Tetragonal SrAgAu2AlTe4 from first principles

This crystal was derived from CaAg3AlTe4 (P-43m; itself a randomly generated crystal) by replacing 66.7% of the Ag by Au in an ordered pattern, then replacing Ca by Sr.

The geometry is from r2SCAN (VASP, 520 eV cutoff) under symmetry constraints. Single-point runs followed with the hybrid HSE06@PBE (GPAW). Values from PBEsol (VASP) follow a separate relaxation.

Computing times, on virtual CPUs of a shared Intel Xeon server
Method | k-points | One run
r2SCAN (VASP) | 4×4×4 | not given
PBEsol (VASP) | 4×4×4 | not given
LAK (VASP) | 4×4×4 | not given
HSE06@PBE (GPAW) | 2×2×2 | 72 s on 2 CPUs
One run is the wall time to compute the 9-atom cell from scratch, at fixed geometry with those k-points, plus any analysis of its bands, orbitals and charges, which differs between methods.

A machine-learned potential finds that this structure, once disturbed, distorts and gains at least 83 meV per atom. Spin-orbit coupling is left out of the properties listed below, though the crystal holds Te.

Property | Method and value
Band gap (eV) | r2SCAN gives 0.44, HSE06@PBE gives 0.80, PBEsol gives 0.09
Formation energy (eV/atom) | r2SCAN gives −0.441, PBEsol gives −0.316
Volume per atom (Å³) | r2SCAN gives 30.87, PBEsol gives 29.94
Bulk modulus (GPa) | PBEsol gives 51
Harmonic-mean electron mass (m_e) | r2SCAN gives 0.062

In r2SCAN the gap is direct; the valence edge is mainly Te p and Au d; the conduction edge is mainly Te s and Au s.

At 0 K, r2SCAN finds a vibration that is very soft or unstable, though PBEsol finds no imaginary vibration at the zone centre.

data_SrAgAu2AlTe4
_symmetry_space_group_name_H-M 'P-42m'
_symmetry_Int_Tables_number 111
_cell_length_a 6.497
_cell_length_b 6.497
_cell_length_c 6.582
_cell_angle_alpha 90
_cell_angle_beta 90
_cell_angle_gamma 90
loop_
_atom_site_label
_atom_site_fract_x
_atom_site_fract_y
_atom_site_fract_z
Al1 0.5 0.5 0.5
Sr1 0 0 0
Au1 0 0.5 0
Ag1 0 0 0.5
Te1 0.2713 0.7287 0.266